Relaxed point defects in Li2MgNb4O8 (P2/m)

Each is one defect in a periodic cell, named by the atoms that it adds and removes. Nearby atoms may have rearranged, and its site needn't be the most stable one. Unless it was free, the lattice is the bulk crystal's, which may come from another functional.

O in place of one Nb atom (Li12Mg6Nb23O49, charge -3, atomic moments summing to 1.7 μB), loosely relaxed in r2SCAN:
90
Lattice="-10.0375 0 -0.0819 -5.0187 8.7524 -0.0409 -0.0299 0 -10.5217" pbc="T T T"
Li -10.059 2.874 -10.573
Li -12.537 4.385 -10.597
Li -7.518 4.359 -10.554
Li -7.644 7.35 -10.552
Li -15.068 8.751 -10.613
Li -2.627 1.398 -10.511
Li -7.511 1.464 -10.473
Li -5.039 5.877 -10.531
Li -12.529 7.282 -10.513
Li -10.533 8.749 -10.028
O -10.881 6.899 -9.47
O -5.863 1.847 -9.426
O -8.393 2.909 -9.36
O -13.41 5.839 -9.403
O -13.496 8.749 -9.439
O -3.361 2.921 -9.28
O -10.918 4.264 -9.337
O -5.897 4.485 -9.296
O -8.379 5.825 -9.319
O -5.918 7.315 -9.287
O -8.417 8.749 -9.348
O -0.898 1.432 -9.249
Nb -14.223 7.341 -8.08
Nb -9.201 1.406 -8.04
Nb -4.331 1.501 -7.956
Nb -6.717 2.974 -7.952
Nb -9.23 4.339 -8.025
Nb -4.207 4.411 -7.984
Nb -11.735 5.773 -7.993
Nb -9.351 7.246 -7.996
O -10.641 8.75 -8.024
Nb -1.73 2.877 -7.889
Nb -6.744 5.872 -7.929
Nb -6.802 8.75 -7.937
O -8.477 2.885 -6.697
O -3.449 2.939 -6.655
O -8.468 5.807 -6.698
O -3.455 5.862 -6.655
O -13.52 8.748 -6.657
O -8.466 8.75 -6.742
O -10.849 1.436 -6.615
O -10.837 4.282 -6.621
O -5.815 4.465 -6.579
O -5.831 7.31 -6.576
O -5.875 1.809 -6.479
O -10.895 6.939 -6.519
Mg -11.59 8.75 -6.178
Mg -10.032 2.902 -5.361
Mg -4.913 2.889 -5.251
Mg -5.01 5.845 -5.321
Mg -9.933 5.858 -5.292
Mg -5.066 8.75 -5.317
O -9.23 1.456 -4.073
O -9.211 4.357 -4.071
O -11.585 2.916 -3.99
O -4.191 4.391 -4.03
O -11.585 5.822 -3.984
O -9.168 7.226 -3.993
O -4.211 7.294 -4.033
O -11.649 8.75 -4.033
O -6.571 8.75 -3.954
O -4.15 1.523 -3.949
O -6.565 2.926 -3.942
O -6.565 5.832 -3.949
Nb -13.322 5.837 -2.75
Nb -10.84 1.456 -2.654
Nb -8.303 2.908 -2.71
Nb -3.28 2.924 -2.651
Nb -10.831 4.374 -2.657
Nb -8.3 5.823 -2.693
Nb -10.82 7.295 -2.678
Nb -13.338 8.75 -2.742
Nb -8.327 8.748 -2.737
Nb -5.802 1.448 -2.636
Nb -5.81 4.373 -2.616
Nb -5.82 7.29 -2.613
O -9.155 1.462 -1.354
O -11.694 5.828 -1.37
O -14.173 7.286 -1.394
O -9.132 7.274 -1.386
O -11.692 8.75 -1.361
O -4.113 1.472 -1.345
O -11.682 2.919 -1.335
O -6.675 2.921 -1.329
O -9.142 4.359 -1.34
O -4.122 4.387 -1.298
O -6.663 5.831 -1.295
O -6.687 8.751 -1.308
Li -4.954 2.975 -0.06
Li -9.972 5.773 -0.104

O in place of one Nb atom (Li12Mg6Nb23O49, charge -5), loosely relaxed in r2SCAN:
90
Lattice="-10.0375 0 -0.0819 -5.0187 8.7524 -0.0409 -0.0299 0 -10.5217" pbc="T T T"
Li -12.535 4.395 -10.561
Li -10.017 5.727 -10.589
Li -15.056 8.747 -10.559
Li -2.616 1.406 -10.483
Li -10.065 2.852 -10.532
Li -4.998 3.021 -10.545
Li -7.516 4.352 -10.521
Li -5.044 5.893 -10.49
Li -7.639 7.342 -10.524
Li -7.499 1.431 -10.38
Li -12.516 7.315 -10.426
Li -10.502 8.749 -10.019
O -5.838 1.835 -9.461
O -10.857 6.915 -9.507
O -13.467 8.749 -9.469
O -8.414 2.936 -9.384
O -10.915 4.266 -9.38
O -3.387 0 -9.327
O -0.9 1.433 -9.286
O -3.353 2.923 -9.297
O -5.895 4.484 -9.341
O -8.374 5.823 -9.338
O -3.394 5.809 -9.345
O -5.92 7.314 -9.318
Nb -14.177 7.322 -8.069
O -5.602 -0.001 -8.009
Nb -9.163 1.423 -8.029
Nb -4.327 1.511 -7.963
Nb -6.766 2.951 -7.953
Nb -9.242 4.351 -8.024
Nb -4.224 4.397 -7.984
Nb -11.785 5.804 -7.994
Nb -9.349 7.241 -8.004
Nb -1.714 2.888 -7.895
Nb -6.735 5.859 -7.936
Nb -6.783 8.751 -7.949
O -3.435 0 -6.708
O -8.49 2.921 -6.672
O -8.461 5.81 -6.692
O -10.854 1.439 -6.592
O -3.438 2.937 -6.649
O -10.834 4.294 -6.58
O -3.47 5.823 -6.628
O -5.837 7.304 -6.557
O -13.514 8.748 -6.606
O -5.857 1.785 -6.464
O -5.814 4.455 -6.538
O -10.877 6.966 -6.501
Mg -6.587 0 -6.227
Mg -10.04 2.894 -5.38
Mg -4.923 2.912 -5.28
Mg -9.945 5.837 -5.32
Mg -5.018 5.852 -5.34
Mg -5.071 8.748 -5.343
O -9.234 1.458 -4.064
O -9.214 4.355 -4.065
O -6.633 0 -3.984
O -4.154 1.529 -3.957
O -11.588 2.915 -3.991
O -4.194 4.392 -4.024
O -11.591 5.819 -3.985
O -9.172 7.218 -3.998
O -4.214 7.29 -4.026
O -6.57 8.749 -3.961
O -6.57 2.929 -3.944
O -6.568 5.832 -3.95
Nb -13.325 5.837 -2.75
Nb -10.847 1.454 -2.657
Nb -8.304 2.91 -2.709
Nb -3.286 2.921 -2.655
Nb -10.834 4.372 -2.659
Nb -8.304 5.82 -2.698
Nb -10.826 7.293 -2.684
Nb -13.338 8.748 -2.744
Nb -8.328 8.75 -2.748
Nb -5.804 1.453 -2.642
Nb -5.814 4.372 -2.618
Nb -5.825 7.291 -2.617
O -9.16 1.462 -1.365
O -4.111 1.468 -1.357
O -9.143 4.361 -1.35
O -11.696 5.824 -1.38
O -14.177 7.285 -1.404
O -9.13 7.278 -1.401
O -11.69 8.751 -1.375
O -11.688 2.917 -1.346
O -6.676 2.925 -1.338
O -4.123 4.385 -1.308
O -6.668 5.833 -1.306
O -6.694 8.749 -1.322

O in place of one Nb atom (Li12Mg6Nb23O49, charge -2, atomic moments summing to 0.8 μB), loosely relaxed in r2SCAN:
90
Lattice="-10.0375 0 -0.0819 -5.0187 8.7524 -0.0409 -0.0299 0 -10.5217" pbc="T T T"
Li -10.056 2.877 -10.593
Li -12.54 4.384 -10.613
Li -7.52 4.363 -10.572
Li -5.036 5.874 -10.55
Li -7.648 7.349 -10.57
Li -15.072 8.751 -10.635
Li -2.63 1.398 -10.528
Li -7.511 1.474 -10.501
Li -12.53 7.274 -10.543
Li -10.526 8.748 -10.044
O -5.868 1.857 -9.404
O -8.383 2.896 -9.352
O -13.398 5.863 -9.387
O -10.892 6.887 -9.445
O -13.5 8.746 -9.406
O -3.365 2.924 -9.272
O -10.918 4.254 -9.32
O -5.897 4.488 -9.281
O -8.384 5.824 -9.311
O -5.927 7.313 -9.276
O -8.419 8.748 -9.345
O -0.9 1.432 -9.234
Nb -14.263 7.361 -8.086
Nb -9.223 1.397 -8.042
Nb -4.319 1.493 -7.952
Nb -6.703 2.989 -7.951
Nb -9.219 4.327 -8.023
Nb -4.205 4.423 -7.984
Nb -11.704 5.742 -7.992
Nb -9.338 7.255 -7.991
O -10.644 8.749 -8.019
Nb -1.741 2.863 -7.885
Nb -6.757 5.87 -7.925
Nb -6.82 8.751 -7.93
O -8.467 2.867 -6.705
O -3.454 2.945 -6.657
O -8.472 5.804 -6.699
O -3.444 5.896 -6.674
O -13.521 8.744 -6.699
O -8.472 8.748 -6.727
O -10.851 1.435 -6.621
O -10.839 4.27 -6.636
O -5.815 4.473 -6.592
O -5.841 7.309 -6.58
O -5.876 1.821 -6.493
O -10.9 6.923 -6.535
Mg -11.577 8.75 -6.152
Mg -10.026 2.904 -5.348
Mg -5.003 5.844 -5.308
Mg -9.929 5.866 -5.278
Mg -5.066 8.75 -5.303
Mg -4.909 2.882 -5.237
O -9.229 1.452 -4.075
O -9.21 4.357 -4.072
O -11.584 2.916 -3.991
O -4.19 4.392 -4.031
O -11.583 5.823 -3.985
O -9.168 7.228 -3.988
O -4.21 7.298 -4.035
O -11.646 8.751 -4.039
O -6.572 8.75 -3.952
O -4.149 1.52 -3.946
O -6.563 2.926 -3.944
O -6.563 5.833 -3.949
Nb -13.319 5.84 -2.751
Nb -10.842 1.456 -2.653
Nb -8.299 2.907 -2.71
Nb -10.831 4.373 -2.657
Nb -8.294 5.822 -2.691
Nb -10.823 7.297 -2.677
Nb -13.332 8.75 -2.741
Nb -8.326 8.748 -2.734
Nb -5.804 1.451 -2.635
Nb -3.277 2.923 -2.649
Nb -5.811 4.373 -2.616
Nb -5.822 7.29 -2.612
O -11.692 5.829 -1.366
O -14.171 7.288 -1.389
O -9.136 7.272 -1.383
O -6.673 -0.001 -1.308
O -9.153 1.46 -1.35
O -4.116 1.472 -1.342
O -11.68 2.921 -1.331
O -6.672 2.921 -1.325
O -9.142 4.359 -1.338
O -4.122 4.389 -1.296
O -6.66 5.83 -1.292
O -6.685 8.751 -1.304
Li -4.954 2.969 -0.074
Li -9.974 5.781 -0.117

O in place of one Nb atom (Li12Mg6Nb23O49, charge -4, atomic moments summing to 0.9 μB), loosely relaxed in r2SCAN:
90
Lattice="-10.0375 0 -0.0819 -5.0187 8.7524 -0.0409 -0.0299 0 -10.5217" pbc="T T T"
Li -4.998 3.011 -10.56
Li -12.538 4.392 -10.577
Li -15.058 8.748 -10.575
Li -2.617 1.404 -10.496
Li -10.066 2.86 -10.547
Li -7.518 4.356 -10.535
Li -5.044 5.888 -10.504
Li -12.52 7.307 -10.458
Li -7.64 7.343 -10.538
Li -7.503 1.44 -10.412
Li -10.513 8.749 -10.026
O -10.866 6.905 -9.49
O -5.845 1.842 -9.445
O -8.406 2.93 -9.377
O -10.92 4.266 -9.359
O -13.471 8.747 -9.433
O -8.408 8.749 -9.36
O -0.896 1.435 -9.268
O -3.358 2.922 -9.29
O -5.899 4.482 -9.317
O -8.376 5.824 -9.328
O -3.384 5.822 -9.335
O -5.919 7.314 -9.307
Nb -14.201 7.332 -8.073
Nb -9.177 1.418 -8.032
Nb -4.324 1.502 -7.962
Nb -6.755 2.956 -7.953
Nb -9.239 4.347 -8.024
Nb -4.219 4.4 -7.984
Nb -11.763 5.786 -7.995
Nb -9.347 7.247 -8.002
O -10.633 8.75 -8.042
Nb -1.726 2.879 -7.892
Nb -6.741 5.865 -7.933
Nb -6.792 8.751 -7.943
O -8.487 2.911 -6.678
O -3.446 2.937 -6.653
O -8.466 5.81 -6.697
O -13.51 8.746 -6.651
O -8.459 8.75 -6.745
O -10.85 1.439 -6.603
O -10.842 4.289 -6.602
O -5.818 4.459 -6.563
O -3.464 5.841 -6.641
O -5.834 7.306 -6.563
O -5.861 1.796 -6.474
O -10.884 6.952 -6.513
Mg -11.591 8.751 -6.226
Mg -10.039 2.9 -5.369
Mg -4.921 2.9 -5.265
Mg -9.942 5.848 -5.306
Mg -5.016 5.848 -5.33
Mg -5.062 8.749 -5.331
O -9.231 1.456 -4.071
O -9.214 4.357 -4.068
O -4.153 1.527 -3.953
O -11.587 2.915 -3.992
O -4.193 4.392 -4.028
O -11.587 5.821 -3.984
O -6.566 5.832 -3.951
O -9.171 7.221 -3.996
O -4.212 7.294 -4.03
O -6.569 8.75 -3.958
O -11.65 8.751 -4.032
O -6.567 2.928 -3.942
Nb -13.324 5.837 -2.751
Nb -10.843 1.455 -2.656
Nb -8.304 2.908 -2.71
Nb -3.282 2.923 -2.654
Nb -10.834 4.371 -2.659
Nb -8.299 5.822 -2.696
Nb -10.823 7.296 -2.681
Nb -13.336 8.749 -2.743
Nb -8.328 8.748 -2.744
Nb -5.804 1.449 -2.639
Nb -5.812 4.375 -2.618
Nb -5.823 7.29 -2.616
O -9.157 1.461 -1.359
O -4.111 1.469 -1.354
O -11.694 5.825 -1.377
O -14.174 7.287 -1.4
O -9.13 7.276 -1.395
O -11.691 8.751 -1.365
O -11.685 2.918 -1.341
O -6.675 2.925 -1.336
O -9.144 4.362 -1.348
O -4.124 4.386 -1.304
O -6.665 5.832 -1.302
O -6.69 8.75 -1.317
Li -9.987 5.736 -0.081

One interstitial Li atom (Li25Mg12Nb48O96, charge +1), relaxed in r2SCAN:
181
Lattice="10.0375 -8.7524 0.0819 -10.0375 -8.7524 -0.0819 -0.0299 -8.7524 -10.5217" pbc="T T T"
Li -5.048 -14.591 -10.56
Li 4.988 -20.423 -10.478
Li 4.988 -17.504 -10.478
Li 4.989 -14.583 -10.478
Li -2.54 -13.131 -10.541
O 1.649 -23.341 -9.255
O -3.371 -20.421 -9.287
O 1.645 -20.419 -9.255
O -5.915 -18.963 -9.285
O -8.391 -17.504 -9.338
O -3.371 -17.506 -9.287
O 1.645 -17.508 -9.255
O -5.908 -16.049 -9.279
O -3.372 -14.597 -9.287
O 1.649 -14.586 -9.256
O -5.914 -13.132 -9.287
O -3.371 -11.673 -9.295
O 1.647 -11.67 -9.256
O -0.897 -21.883 -9.248
O -0.896 -18.964 -9.248
O 4.122 -18.964 -9.208
O 6.666 -17.502 -9.213
O -0.897 -16.043 -9.249
O 4.124 -16.042 -9.205
O 9.138 -16.044 -9.163
O 6.666 -14.578 -9.205
O -0.9 -13.13 -9.245
O 4.129 -13.125 -9.198
O -0.9 -10.211 -9.247
Nb -4.231 -18.964 -7.98
Nb -4.222 -16.051 -7.965
Nb -9.246 -16.047 -8.026
Nb -4.226 -13.132 -7.981
Nb 0.795 -21.884 -7.946
Nb -1.729 -20.428 -7.896
Nb 3.287 -20.423 -7.853
Nb 0.791 -18.964 -7.939
Nb 5.812 -18.964 -7.902
Nb -6.759 -17.505 -7.933
Nb -1.728 -17.499 -7.897
Nb 3.287 -17.505 -7.854
Nb 0.795 -16.043 -7.947
Nb 5.812 -16.043 -7.899
Nb -6.753 -14.589 -7.93
Nb -1.734 -14.587 -7.886
Nb 0.791 -13.128 -7.944
Nb 5.815 -13.124 -7.884
Nb -1.737 -11.67 -7.889
Nb 3.279 -11.67 -7.851
Nb 0.79 -10.211 -7.944
Nb -1.737 -8.752 -7.889
Nb 3.285 -14.586 -7.849
Nb 8.303 -14.588 -7.804
O -8.489 -14.586 -6.695
O -3.473 -11.671 -6.652
O -3.474 -8.752 -6.652
O 1.555 -20.421 -6.616
O -3.452 -17.544 -6.598
O 1.557 -17.507 -6.617
O -5.846 -16.043 -6.569
O -3.47 -14.59 -6.644
O 1.548 -14.588 -6.614
O 6.567 -14.585 -6.562
O -5.841 -13.128 -6.574
O 1.547 -11.67 -6.613
O 1.547 -8.752 -6.613
O -0.813 -21.877 -6.533
O -0.851 -18.963 -6.487
O 4.196 -18.964 -6.495
O -0.813 -16.051 -6.533
O 4.196 -16.047 -6.493
O -0.821 -13.128 -6.533
O 4.192 -13.131 -6.488
O 6.584 -11.633 -6.519
O -0.822 -10.211 -6.533
O 4.186 -10.211 -6.49
O -0.821 -7.294 -6.533
Mg 0.059 -20.443 -5.26
Li -2.528 -18.931 -5.291
Mg 0.065 -17.483 -5.26
Mg -5.036 -14.579 -5.299
Mg -0.015 -14.578 -5.265
Mg -5.034 -11.667 -5.302
Mg -0.016 -11.667 -5.261
Mg -5.034 -8.755 -5.303
Mg -0.016 -8.755 -5.261
Mg -0.015 -5.843 -5.264
Mg 5.002 -14.596 -5.217
Mg 4.928 -11.691 -5.221
Mg 4.922 -8.731 -5.221
O 0.801 -18.963 -3.992
O -1.598 -17.542 -3.965
O -4.238 -16.051 -4.031
O 0.795 -16.043 -3.995
O -6.599 -14.588 -3.95
O -4.23 -13.128 -4.031
O 0.791 -13.128 -3.989
O -6.597 -11.67 -3.951
O -4.229 -10.211 -4.03
O 0.791 -10.211 -3.987
O 5.836 -10.21 -3.995
O -4.23 -7.294 -4.031
O 0.791 -7.294 -3.989
O 0.795 -4.378 -3.994
O 3.44 -17.504 -3.869
O -1.58 -14.589 -3.92
O 3.439 -14.586 -3.868
O 5.8 -13.124 -3.95
O -1.577 -11.671 -3.911
O 3.431 -11.667 -3.866
O 8.441 -11.633 -3.881
O -1.577 -8.751 -3.911
O 3.43 -8.754 -3.865
O -1.58 -5.832 -3.92
Nb -3.316 -14.587 -2.678
Nb -8.329 -11.67 -2.713
Nb -3.314 -11.67 -2.675
Nb -3.314 -8.752 -2.675
Nb -3.316 -5.835 -2.678
Nb 1.708 -17.504 -2.631
Nb -0.828 -16.05 -2.598
Nb 1.703 -14.588 -2.633
Nb -5.841 -13.128 -2.62
Nb -0.825 -13.132 -2.583
Nb 1.7 -11.67 -2.629
Nb 6.716 -11.675 -2.586
Nb -5.84 -10.211 -2.62
Nb -0.825 -10.211 -2.58
Nb 1.7 -8.752 -2.629
Nb 6.715 -8.746 -2.585
Nb -5.841 -7.294 -2.62
Nb -0.825 -7.29 -2.583
Nb 1.702 -5.834 -2.633
Nb -0.828 -4.371 -2.597
Nb 4.193 -13.131 -2.536
Nb 4.195 -10.211 -2.543
Nb 9.218 -10.211 -2.502
Nb 4.192 -7.291 -2.535
O -9.173 -10.211 -1.361
O 0.857 -16.049 -1.285
O -1.679 -14.597 -1.277
O -4.151 -13.13 -1.319
O 0.864 -13.132 -1.277
O -6.697 -11.67 -1.307
O -1.679 -11.673 -1.269
O -4.151 -10.211 -1.316
O 0.865 -10.211 -1.274
O -6.697 -8.752 -1.307
O -1.679 -8.749 -1.269
O -4.151 -7.292 -1.319
O 0.863 -7.29 -1.277
O -1.679 -5.825 -1.277
O 0.858 -4.373 -1.284
O -1.68 -2.916 -1.277
O 3.338 -14.588 -1.227
O 5.884 -13.13 -1.234
O 3.342 -11.666 -1.227
O 5.883 -10.211 -1.234
O 3.342 -8.755 -1.227
O 8.358 -8.753 -1.195
O 5.884 -7.291 -1.233
O 3.338 -5.833 -1.226
Li -7.529 -10.211 -0.062
Li -7.529 -7.294 -0.062
Li -0.002 -14.591 -0.004
Li -2.511 -13.131 -0.023
Li 2.509 -13.129 0.02
Li -5.017 -11.671 -0.041
Li -0.001 -11.671 -0.004
Li -2.51 -10.211 -0.023
Li 2.509 -10.211 0.02
Li -5.017 -8.751 -0.041
Li -0.001 -8.751 -0.004
Li -2.511 -7.291 -0.023
Li 2.508 -7.294 0.02
Li -0.002 -5.831 -0.004
Li 2.509 -4.375 0.02
Li -0.003 -2.918 -0.001
Li 7.527 -10.211 0.062
Li 10.034 -8.751 0.08
Li 7.528 -7.291 0.062

Mg in place of one Li atom (Li23Mg13Nb48O96, charge +1), relaxed in r2SCAN:
180
Lattice="10.0375 -8.7524 0.0819 -10.0375 -8.7524 -0.0819 -0.0299 -8.7524 -10.5217" pbc="T T T"
Li -5.046 -20.429 -10.561
Li -0.1 -23.296 -10.515
Li 4.992 -20.414 -10.479
Li 7.488 -16.045 -10.458
Li 9.934 -17.538 -10.431
O -8.383 -17.481 -9.357
O 1.654 -23.363 -9.275
O -3.374 -20.42 -9.293
O 1.645 -20.423 -9.254
O -5.922 -18.958 -9.283
O -3.375 -17.504 -9.296
O 1.644 -17.505 -9.251
O -5.944 -16.046 -9.31
O -3.375 -14.587 -9.296
O 1.644 -14.586 -9.251
O -5.922 -13.133 -9.283
O -3.374 -11.671 -9.293
O 1.645 -11.668 -9.254
O -0.9 -21.881 -9.246
O -0.9 -18.963 -9.244
O 4.117 -18.965 -9.203
O 6.664 -17.505 -9.211
O -0.901 -16.045 -9.244
O 4.117 -16.045 -9.203
O 9.139 -16.046 -9.158
O 6.664 -14.586 -9.211
O -0.9 -13.128 -9.244
O 4.117 -13.126 -9.203
O -0.9 -10.21 -9.245
Nb -4.23 -18.965 -7.98
Nb -4.231 -16.045 -7.986
Nb -4.23 -13.126 -7.98
Nb 0.787 -21.879 -7.943
Nb -1.739 -20.421 -7.887
Nb 0.788 -18.963 -7.94
Nb 5.807 -18.964 -7.9
Nb -6.756 -17.511 -7.911
Nb -1.739 -17.504 -7.888
Nb 0.788 -16.045 -7.94
Nb 5.807 -16.045 -7.9
Nb -6.756 -14.58 -7.911
Nb -1.739 -14.587 -7.889
Nb 0.789 -13.128 -7.94
Nb 5.807 -13.127 -7.9
Nb -1.739 -11.67 -7.887
Nb 0.787 -10.212 -7.943
Nb -1.743 -8.752 -7.884
Nb 0.778 -7.293 -7.922
Nb 3.281 -20.42 -7.844
Nb 3.28 -17.504 -7.846
Nb 3.28 -14.587 -7.845
Nb 8.295 -14.587 -7.803
Nb 3.281 -11.67 -7.844
O -3.477 -17.501 -6.654
O -8.497 -14.582 -6.686
O -3.477 -14.59 -6.654
O -3.474 -11.67 -6.651
O -3.476 -8.753 -6.651
O 1.542 -20.425 -6.612
O 1.542 -17.505 -6.609
O -5.84 -16.046 -6.567
O 1.542 -14.586 -6.609
O 6.562 -14.586 -6.569
O -5.841 -13.127 -6.567
O 1.542 -11.666 -6.611
O 6.564 -11.669 -6.569
O 1.54 -8.756 -6.604
O -0.823 -21.881 -6.533
O -0.825 -18.964 -6.532
O 4.195 -18.964 -6.49
O -0.827 -16.046 -6.532
O 4.195 -16.046 -6.49
O -0.825 -13.128 -6.532
O 4.195 -13.127 -6.49
O -0.823 -10.211 -6.533
O 4.197 -10.212 -6.485
O -0.831 -7.293 -6.523
Mg -0.018 -20.423 -5.262
Mg -0.021 -17.503 -5.265
Mg -5.028 -14.587 -5.296
Mg -0.021 -14.587 -5.265
Mg -5.032 -11.668 -5.3
Mg -0.018 -11.668 -5.262
Mg -5.032 -8.754 -5.306
Mg -0.018 -8.754 -5.255
Mg -0.018 -5.832 -5.256
Mg 5.006 -14.585 -5.224
Mg 5.006 -11.67 -5.218
Mg 5.009 -8.751 -5.215
O 0.791 -18.964 -3.994
O -4.222 -16.045 -4.029
O 0.79 -16.045 -3.994
O -6.592 -14.586 -3.952
O -4.224 -13.127 -4.03
O 0.791 -13.127 -3.994
O -6.592 -11.666 -3.95
O -4.227 -10.21 -4.029
O 0.793 -10.212 -3.99
O -4.218 -7.293 -4.038
O 0.793 -7.293 -3.99
O 0.793 -4.374 -3.99
O -1.573 -17.501 -3.908
O 3.448 -17.508 -3.876
O -1.573 -14.59 -3.908
O 3.447 -14.582 -3.876
O 5.811 -13.128 -3.947
O -1.576 -11.67 -3.911
O 3.446 -11.672 -3.868
O 5.813 -10.211 -3.947
O -1.574 -8.753 -3.911
O 3.446 -8.752 -3.87
O -1.574 -5.833 -3.911
O 8.462 -11.668 -3.829
Nb 1.706 -17.511 -2.65
Nb -3.311 -14.586 -2.673
Nb 1.706 -14.58 -2.65
Nb -8.331 -11.671 -2.718
Nb -3.311 -11.669 -2.674
Nb -3.307 -8.752 -2.677
Nb -3.307 -5.834 -2.677
Nb -0.819 -16.045 -2.576
Nb -5.838 -13.128 -2.621
Nb -0.82 -13.126 -2.582
Nb 1.707 -11.668 -2.635
Nb 6.727 -11.669 -2.592
Nb -5.837 -10.212 -2.618
Nb -0.819 -10.211 -2.58
Nb 1.708 -8.752 -2.634
Nb 6.727 -8.752 -2.591
Nb -5.827 -7.293 -2.64
Nb -0.819 -7.293 -2.58
Nb 1.708 -5.835 -2.634
Nb -0.819 -4.375 -2.58
Nb 4.201 -13.126 -2.536
Nb 4.199 -10.21 -2.539
Nb 9.217 -10.212 -2.5
Nb 4.2 -7.293 -2.539
O -9.165 -10.206 -1.361
O 0.894 -16.045 -1.252
O -1.674 -14.587 -1.266
O -4.149 -13.128 -1.318
O 0.872 -13.133 -1.279
O -6.694 -11.668 -1.308
O -1.675 -11.671 -1.268
O -4.149 -10.21 -1.316
O 0.871 -10.213 -1.277
O -1.676 -8.752 -1.269
O -6.704 -8.728 -1.287
O -4.151 -7.293 -1.322
O 0.871 -7.293 -1.277
O -1.676 -5.834 -1.268
O 0.871 -4.374 -1.277
O -1.675 -2.915 -1.268
O 3.334 -14.61 -1.205
O 5.888 -13.129 -1.234
O 3.343 -11.671 -1.226
O 5.888 -10.21 -1.236
O 3.344 -8.752 -1.229
O 8.363 -8.751 -1.184
O 5.889 -7.293 -1.235
O 3.344 -5.834 -1.229
Li -7.53 -10.284 -0.061
Mg -7.528 -7.293 -0.061
Li -2.518 -13.124 -0.02
Li 2.51 -13.053 0.021
Li -0.004 -11.661 -0.001
Li -2.502 -10.214 -0.02
Li 2.509 -10.201 0.021
Li -4.95 -8.791 -0.047
Li 0.001 -8.75 0
Li 5.016 -8.75 0.042
Li -2.501 -7.293 -0.022
Li 2.509 -7.293 0.021
Li -4.949 -5.79 -0.047
Li 0.001 -5.835 0
Li 5.016 -5.835 0.042
Li -2.501 -4.372 -0.02
Li 2.509 -4.385 0.021
Li -0.004 -2.924 -0.001
Li 7.519 -10.214 0.062
